Relaxed structures: P63/mmc MoTe2(0001) on R-3c GaF3(0001)

7 cells of MoTe2(0001) on 4 of GaF3(0001), with [1-540] along [1-210]; the film is strained by +2.9% and +2.9% in the plane and −1.7% along its normal. The learned potential PET-MAD placed the film on the substrate, for up to three pairs of terminations. DFT then relaxed up to 6 Å on each side of the interface, with the rest of the substrate held and the rest of the film rigid, and the same atoms of each slab alone.

The interface (108 F, 36 Ga, 28 Mo and 56 Te atoms), relaxed in r2SCAN+rVV10:
228
Lattice="-9.6583 0 0 4.8291 -8.3643 0 0 0 60.48" pbc="T T F"
F 2.479 -6.597 6.628
F 0.064 -2.415 6.628
F -1.402 -7.274 6.837
F -3.817 -3.092 6.837
F -4.212 -7.075 7.22
F -6.627 -2.893 7.22
Ga -2.645 -7.053 8.019
Ga -5.06 -2.871 8.019
Ga 2.52 -6.931 8.292
Ga 0.105 -2.749 8.292
F -0.621 -4.233 9.071
F -3.035 -0.051 9.071
F 1.489 -5.698 9.186
F -5.48 -4.319 9.181
F -0.926 -1.516 9.186
F -7.895 -0.137 9.181
F -0.976 -6.828 9.288
F -3.242 -5.717 9.268
F -3.391 -2.646 9.288
F -5.657 -1.535 9.268
F 3.972 -6.907 9.368
F 1.558 -2.725 9.368
Ga -0.062 -5.63 10.316
Ga -2.477 -1.447 10.316
Ga -4.754 -5.56 10.367
Ga -7.169 -1.378 10.367
F 0.671 -6.984 11.422
F -6.333 -5.432 11.432
F -1.544 -5.421 11.447
F 0.876 -4.367 11.394
F -1.744 -2.802 11.422
F -8.748 -1.25 11.432
F -3.959 -1.239 11.447
F -1.539 -0.184 11.394
F -4.156 -6.976 11.458
F -3.943 -4.28 11.456
F -6.571 -2.794 11.458
F -6.358 -0.098 11.456
Ga 2.405 -4.194 12.528
Ga -0.009 -0.012 12.528
Ga 0.004 -8.352 12.55
Ga -2.41 -4.17 12.55
F -3.293 -8.237 13.631
F 1.536 -8.237 13.631
F -0.879 -7.098 13.631
F 3.951 -7.098 13.631
F -3.072 -5.576 13.631
F 1.757 -5.576 13.631
F -5.708 -4.054 13.631
F -0.879 -4.054 13.631
F -3.293 -2.916 13.631
F 1.536 -2.916 13.631
F -5.487 -1.394 13.631
F -0.657 -1.394 13.631
Ga -2.415 -6.97 14.729
Ga 2.415 -6.97 14.729
Ga -4.829 -2.788 14.729
Ga 0 -2.788 14.729
F -3.95 -6.843 15.828
F 0.879 -6.843 15.828
F -1.536 -5.704 15.828
F 3.293 -5.704 15.828
F -4.172 -4.182 15.828
F 0.657 -4.182 15.828
F -6.365 -2.66 15.828
F -1.536 -2.66 15.828
F -3.951 -1.522 15.828
F 0.879 -1.522 15.828
F -6.586 0 15.828
F -1.757 0 15.828
Ga -4.829 -5.576 16.927
Ga 0 -5.576 16.927
Ga -7.244 -1.394 16.927
Ga -2.415 -1.394 16.927
F -5.487 -6.97 18.026
F -0.657 -6.97 18.026
F -3.293 -5.449 18.026
F 1.536 -5.449 18.026
F -5.708 -4.31 18.026
F -0.879 -4.31 18.026
F -7.901 -2.788 18.026
F -3.072 -2.788 18.026
F -5.708 -1.266 18.026
F -0.879 -1.266 18.026
F -8.122 -0.128 18.026
F -3.293 -0.128 18.026
Ga -2.415 -4.182 19.125
Ga 2.415 -4.182 19.125
Ga -4.829 0 19.125
Ga 0 0 19.125
F -1.536 -8.237 20.224
F 3.293 -8.237 20.224
F -3.95 -7.098 20.224
F 0.879 -7.098 20.224
F -1.757 -5.576 20.224
F 3.072 -5.576 20.224
F -3.95 -4.054 20.224
F 0.879 -4.054 20.224
F -6.365 -2.916 20.224
F -1.536 -2.916 20.224
F -4.172 -1.394 20.224
F 0.657 -1.394 20.224
Ga -2.406 -6.967 21.322
Ga 2.413 -6.976 21.293
Ga -4.838 -2.779 21.323
Ga -0.001 -2.792 21.294
F -3.04 -8.363 22.418
F 1.734 -8.342 22.429
F 3.948 -6.903 22.392
F -3.307 -5.713 22.415
F 1.554 -5.699 22.37
F -5.515 -4.197 22.373
F -0.697 -4.154 22.421
F 1.519 -2.674 22.394
F -3.288 -2.623 22.423
F -0.869 -1.508 22.367
F -0.885 -6.787 22.469
F -5.745 -1.58 22.488
Ga -4.892 -5.605 23.454
Ga 0.065 -5.501 23.492
Ga -7.343 -1.428 23.546
Ga -2.351 -1.354 23.477
F -6.415 -5.508 24.535
F 0.943 -4.258 24.512
F -4.016 -4.235 24.476
F -8.899 -1.187 24.545
F 0.699 -6.917 24.636
F -1.714 -2.755 24.646
F -1.517 -0.166 24.617
F -6.407 -0.102 24.618
F -4.113 -6.82 24.655
F -1.466 -5.494 24.706
F -3.889 -1.341 24.655
F -6.723 -2.695 24.767
Ga -2.501 -4.192 25.454
Ga -4.823 -0.006 25.489
Ga -4.756 -8.2 25.787
Ga -7.111 -4.282 25.802
F -5.596 -4.036 26.674
F 3.732 -7.42 26.836
F -8.161 -0.158 26.773
F 1.318 -4.8 26.928
F -2.615 -4.141 27.152
F -4.646 -0.058 27.185
Te -1.637 -8.04 29.683
Te 1.828 -6.859 29.662
Te -4.38 -5.666 29.651
Te -0.908 -4.476 29.689
Te -7.143 -3.255 29.666
Te -3.692 -2.087 29.665
Te -0.249 -0.896 29.666
Mo -3.705 -7.654 31.421
Mo -0.232 -6.465 31.433
Mo -6.448 -5.262 31.409
Mo -2.998 -4.079 31.419
Mo 0.455 -2.873 31.433
Mo -5.76 -1.676 31.422
Mo -2.313 -0.488 31.419
Te -1.63 -8.052 33.177
Te 1.839 -6.857 33.174
Te -4.386 -5.66 33.169
Te -0.929 -4.47 33.18
Te -7.132 -3.273 33.175
Te -3.691 -2.082 33.17
Te -0.248 -0.882 33.178
Te -3.704 -7.663 36.61
Te -0.254 -6.468 36.61
Te -6.463 -5.273 36.61
Te -3.014 -4.078 36.61
Te 0.436 -2.883 36.61
Te -5.773 -1.688 36.61
Te -2.324 -0.493 36.61
Mo -1.633 -8.062 38.376
Mo 1.816 -6.867 38.376
Mo -4.393 -5.672 38.376
Mo -0.943 -4.478 38.376
Mo -7.152 -3.283 38.376
Mo -3.703 -2.088 38.376
Mo -0.254 -0.893 38.376
Te -3.704 -7.665 40.142
Te -0.255 -6.47 40.142
Te -6.464 -5.275 40.142
Te -3.014 -4.08 40.142
Te 0.435 -2.886 40.142
Te -5.774 -1.691 40.142
Te -2.325 -0.496 40.142
Te -1.636 -8.065 43.622
Te 1.813 -6.87 43.622
Te -4.396 -5.675 43.622
Te -0.946 -4.48 43.622
Te -7.155 -3.285 43.622
Te -3.706 -2.09 43.622
Te -0.256 -0.895 43.622
Mo -3.707 -7.666 45.389
Mo -0.257 -6.471 45.389
Mo -6.466 -5.276 45.389
Mo -3.017 -4.081 45.389
Mo 0.432 -2.886 45.389
Mo -5.776 -1.692 45.389
Mo -2.327 -0.497 45.389
Te -1.635 -8.066 47.152
Te 1.814 -6.871 47.152
Te -4.395 -5.676 47.152
Te -0.945 -4.481 47.152
Te -7.154 -3.286 47.152
Te -3.705 -2.091 47.152
Te -0.256 -0.896 47.152
Te -3.704 -7.662 50.522
Te -0.254 -6.467 50.522
Te -6.463 -5.272 50.522
Te -3.014 -4.077 50.522
Te 0.436 -2.882 50.522
Te -5.773 -1.687 50.522
Te -2.324 -0.492 50.522
Mo -1.634 -8.061 52.282
Mo 1.816 -6.866 52.282
Mo -4.393 -5.671 52.282
Mo -0.944 -4.476 52.282
Mo -7.153 -3.281 52.282
Mo -3.703 -2.086 52.282
Mo -0.254 -0.891 52.282
Te -3.704 -7.665 54.042
Te -0.254 -6.47 54.042
Te -6.463 -5.275 54.042
Te -3.014 -4.08 54.042
Te 0.436 -2.885 54.042
Te -5.773 -1.691 54.042
Te -2.324 -0.496 54.042

The strained slab of P63/mmc MoTe2(0001) alone (28 Mo and 56 Te atoms), relaxed in r2SCAN+rVV10:
84
Lattice="-9.6583 0 0 4.8291 -8.3643 0 0 0 38.4" pbc="T T F"
Te -1.635 -8.042 7.038
Te 1.814 -6.847 7.038
Te -4.395 -5.652 7.038
Te -0.945 -4.457 7.038
Te -7.154 -3.263 7.038
Te -3.705 -2.068 7.038
Te -0.255 -0.873 7.038
Mo -3.708 -7.642 8.797
Mo -0.258 -6.447 8.797
Mo -6.467 -5.252 8.797
Mo -3.018 -4.057 8.797
Mo 0.432 -2.862 8.797
Mo -5.777 -1.667 8.797
Mo -2.328 -0.472 8.797
Te -1.636 -8.04 10.557
Te 1.813 -6.846 10.557
Te -4.396 -5.651 10.557
Te -0.946 -4.456 10.557
Te -7.155 -3.261 10.557
Te -3.706 -2.066 10.557
Te -0.256 -0.871 10.557
Te -3.708 -7.638 13.93
Te -0.259 -6.443 13.93
Te -6.468 -5.248 13.93
Te -3.018 -4.053 13.93
Te 0.431 -2.858 13.93
Te -5.778 -1.663 13.93
Te -2.328 -0.469 13.93
Mo -1.638 -8.037 15.696
Mo 1.812 -6.843 15.696
Mo -4.397 -5.648 15.696
Mo -0.948 -4.453 15.696
Mo -7.157 -3.258 15.696
Mo -3.707 -2.063 15.696
Mo -0.258 -0.868 15.696
Te -3.709 -7.64 17.462
Te -0.26 -6.446 17.462
Te -6.468 -5.251 17.462
Te -3.019 -4.056 17.462
Te 0.43 -2.861 17.462
Te -5.779 -1.666 17.462
Te -2.329 -0.471 17.462
Te -1.641 -8.04 20.942
Te 1.809 -6.845 20.942
Te -4.4 -5.65 20.942
Te -0.951 -4.455 20.942
Te -7.16 -3.26 20.942
Te -3.71 -2.065 20.942
Te -0.261 -0.87 20.942
Mo -3.711 -7.641 22.709
Mo -0.262 -6.446 22.709
Mo -6.471 -5.251 22.709
Mo -3.021 -4.056 22.709
Mo 0.428 -2.862 22.709
Mo -5.781 -1.667 22.709
Mo -2.332 -0.472 22.709
Te -1.64 -8.041 24.472
Te 1.81 -6.846 24.472
Te -4.399 -5.651 24.472
Te -0.95 -4.456 24.472
Te -7.159 -3.261 24.472
Te -3.709 -2.067 24.472
Te -0.26 -0.872 24.472
Te -3.708 -7.637 27.842
Te -0.259 -6.442 27.842
Te -6.468 -5.247 27.842
Te -3.018 -4.052 27.842
Te 0.431 -2.857 27.842
Te -5.778 -1.662 27.842
Te -2.328 -0.467 27.842
Mo -1.638 -8.036 29.602
Mo 1.811 -6.841 29.602
Mo -4.398 -5.646 29.602
Mo -0.949 -4.451 29.602
Mo -7.157 -3.256 29.602
Mo -3.708 -2.061 29.602
Mo -0.259 -0.866 29.602
Te -3.708 -7.64 31.362
Te -0.259 -6.445 31.362
Te -6.468 -5.25 31.362
Te -3.018 -4.056 31.362
Te 0.431 -2.861 31.362
Te -5.778 -1.666 31.362
Te -2.328 -0.471 31.362

The interface (108 F, 36 Ga, 28 Mo and 56 Te atoms), relaxed in r2SCAN+rVV10:
228
Lattice="-9.6583 0 0 4.8291 -8.3643 0 0 0 64" pbc="T T F"
F 2.068 -6.608 7.522
F -0.347 -2.426 7.522
Ga 1.887 -6.741 9.224
Ga -0.528 -2.559 9.224
F -0.037 -6.668 9.684
F -2.451 -2.486 9.684
F -3.871 -5.138 9.765
F -6.285 -0.956 9.765
F 3.67 -6.696 9.963
F -0.715 -4.225 9.971
F 1.255 -2.514 9.963
F -3.13 -0.043 9.971
F 1.726 -5.182 10.228
F -0.689 -1 10.228
Ga -4.861 -5.651 11.082
Ga 0.027 -5.488 11.121
Ga -7.276 -1.469 11.082
Ga -2.387 -1.306 11.121
F -4.179 -7.064 12.083
F -1.561 -5.437 12.114
F -6.594 -2.882 12.083
F -3.976 -1.255 12.114
F 0.658 -6.936 12.19
F -6.323 -5.428 12.227
F -3.998 -4.329 12.223
F -1.756 -2.754 12.19
F -8.737 -1.246 12.227
F -6.412 -0.147 12.223
F 0.803 -4.255 12.327
F -1.612 -0.072 12.327
Ga -0.02 -8.357 13.253
Ga 4.821 -8.356 13.314
Ga -2.435 -4.174 13.253
Ga 2.406 -4.174 13.314
F -3.301 -8.225 14.385
F 1.505 -8.222 14.377
F -0.892 -7.105 14.374
F 3.966 -7.07 14.397
F -3.04 -5.587 14.361
F 1.765 -5.579 14.383
F -5.715 -4.043 14.385
F -0.91 -4.04 14.377
F -3.306 -2.922 14.374
F 1.552 -2.888 14.397
F -5.455 -1.405 14.361
F -0.649 -1.397 14.383
Ga -2.415 -6.97 15.483
Ga 2.415 -6.97 15.483
Ga -4.829 -2.788 15.483
Ga 0 -2.788 15.483
F -3.95 -6.843 16.581
F 0.879 -6.843 16.581
F -1.536 -5.704 16.581
F 3.293 -5.704 16.581
F -4.172 -4.182 16.581
F 0.657 -4.182 16.581
F -6.365 -2.66 16.581
F -1.536 -2.66 16.581
F -3.951 -1.522 16.581
F 0.879 -1.522 16.581
F -6.586 0 16.581
F -1.757 0 16.581
Ga -4.829 -5.576 17.68
Ga 0 -5.576 17.68
Ga -7.244 -1.394 17.68
Ga -2.415 -1.394 17.68
F -5.487 -6.97 18.779
F -0.657 -6.97 18.779
F -3.293 -5.449 18.779
F 1.536 -5.449 18.779
F -5.708 -4.31 18.779
F -0.879 -4.31 18.779
F -7.901 -2.788 18.779
F -3.072 -2.788 18.779
F -5.708 -1.266 18.779
F -0.879 -1.266 18.779
F -8.122 -0.128 18.779
F -3.293 -0.128 18.779
Ga -2.415 -4.182 19.878
Ga 2.415 -4.182 19.878
Ga -4.829 0 19.878
Ga 0 0 19.878
F -1.536 -8.237 20.977
F 3.293 -8.237 20.977
F -3.95 -7.098 20.977
F 0.879 -7.098 20.977
F -1.757 -5.576 20.977
F 3.072 -5.576 20.977
F -3.95 -4.054 20.977
F 0.879 -4.054 20.977
F -6.365 -2.916 20.977
F -1.536 -2.916 20.977
F -4.172 -1.394 20.977
F 0.657 -1.394 20.977
Ga -2.415 -6.97 22.076
Ga 2.415 -6.97 22.076
Ga -4.829 -2.788 22.076
Ga 0 -2.788 22.076
F 1.524 -5.697 23.138
F -3.039 -8.36 23.195
F 1.733 -8.352 23.169
F -5.697 -6.839 23.168
F -0.898 -6.815 23.179
F -3.274 -5.731 23.197
F -5.444 -4.186 23.187
F -0.702 -4.175 23.157
F -8.12 -2.642 23.163
F -3.315 -2.626 23.195
F -5.707 -1.537 23.174
F -0.895 -1.526 23.154
Ga -0.01 -5.54 24.227
Ga -4.797 -5.592 24.28
Ga -7.224 -1.408 24.281
Ga -2.427 -1.358 24.251
F 0.897 -4.207 25.201
F -1.524 -0.034 25.25
F 0.657 -6.966 25.26
F -6.376 -5.492 25.331
F -1.766 -2.776 25.308
F -8.799 -1.292 25.339
F -4.142 -6.985 25.437
F -3.865 -4.378 25.356
F -6.525 -2.819 25.384
F -6.301 -0.2 25.366
F -1.445 -5.455 25.516
F -3.881 -1.27 25.52
Ga 2.371 -4.215 26.383
Ga -0.054 -0.025 26.432
Ga 0.099 -8.263 26.464
Ga -2.297 -4.107 26.484
F 1.25 -5.538 27.255
F -1.139 -1.364 27.354
F 1.694 -8.014 27.489
F -0.7 -3.817 27.51
F -7.886 -2.936 27.577
F 4.131 -7.161 27.684
F -0.919 -8.045 27.849
F -6.2 -4.801 27.8
F -8.58 -0.592 27.807
F -3.308 -4.006 27.882
Ga 2.52 -6.465 28.239
Ga 0.186 -2.294 28.254
F 2.133 -6.503 29.91
F 0.19 -2.461 29.964
Te 0.476 -8.047 32.366
Te 3.95 -6.856 32.378
Te -2.276 -5.654 32.356
Te 1.17 -4.468 32.366
Te -5.042 -3.266 32.356
Te -1.622 -2.06 32.383
Te -7.796 -0.871 32.368
Mo -1.588 -7.643 34.125
Mo 1.865 -6.458 34.12
Mo -4.339 -5.253 34.123
Mo -0.903 -4.062 34.117
Mo -7.108 -2.87 34.117
Mo -3.679 -1.672 34.136
Mo -0.205 -0.483 34.128
Te 0.478 -8.037 35.884
Te 3.935 -6.849 35.878
Te -2.276 -5.651 35.878
Te 1.169 -4.461 35.871
Te -5.05 -3.271 35.885
Te -1.596 -2.072 35.882
Te -7.795 -0.879 35.878
Te -1.596 -7.655 39.387
Te 1.853 -6.46 39.387
Te -4.356 -5.265 39.387
Te -0.907 -4.07 39.387
Te -7.115 -2.875 39.387
Te -3.666 -1.68 39.387
Te -0.217 -0.485 39.387
Mo 0.474 -8.054 41.152
Mo 3.923 -6.859 41.152
Mo -2.286 -5.664 41.152
Mo 1.164 -4.469 41.152
Mo -5.045 -3.274 41.152
Mo -1.596 -2.079 41.152
Mo -7.805 -0.885 41.152
Te -1.597 -7.657 42.919
Te 1.852 -6.462 42.919
Te -4.357 -5.267 42.919
Te -0.907 -4.072 42.919
Te -7.116 -2.877 42.919
Te -3.667 -1.682 42.919
Te -0.218 -0.487 42.919
Te 0.471 -8.056 46.399
Te 3.92 -6.861 46.399
Te -2.289 -5.667 46.399
Te 1.161 -4.472 46.399
Te -5.048 -3.277 46.399
Te -1.599 -2.082 46.399
Te -7.808 -0.887 46.399
Mo -1.6 -7.658 48.165
Mo 1.85 -6.463 48.165
Mo -4.359 -5.268 48.165
Mo -0.91 -4.073 48.165
Mo -7.119 -2.878 48.165
Mo -3.669 -1.683 48.165
Mo -0.22 -0.488 48.165
Te 0.472 -8.057 49.929
Te 3.921 -6.863 49.929
Te -2.288 -5.668 49.929
Te 1.162 -4.473 49.929
Te -5.047 -3.278 49.929
Te -1.598 -2.083 49.929
Te -7.807 -0.888 49.929
Te -1.597 -7.653 53.299
Te 1.853 -6.458 53.299
Te -4.356 -5.263 53.299
Te -0.907 -4.069 53.299
Te -7.115 -2.874 53.299
Te -3.666 -1.679 53.299
Te -0.217 -0.484 53.299
Mo 0.473 -8.052 55.058
Mo 3.923 -6.857 55.058
Mo -2.286 -5.662 55.058
Mo 1.163 -4.468 55.058
Mo -5.046 -3.273 55.058
Mo -1.596 -2.078 55.058
Mo -7.805 -0.883 55.058
Te -1.596 -7.657 56.818
Te 1.853 -6.462 56.818
Te -4.356 -5.267 56.818
Te -0.907 -4.072 56.818
Te -7.115 -2.877 56.818
Te -3.666 -1.682 56.818
Te -0.217 -0.487 56.818
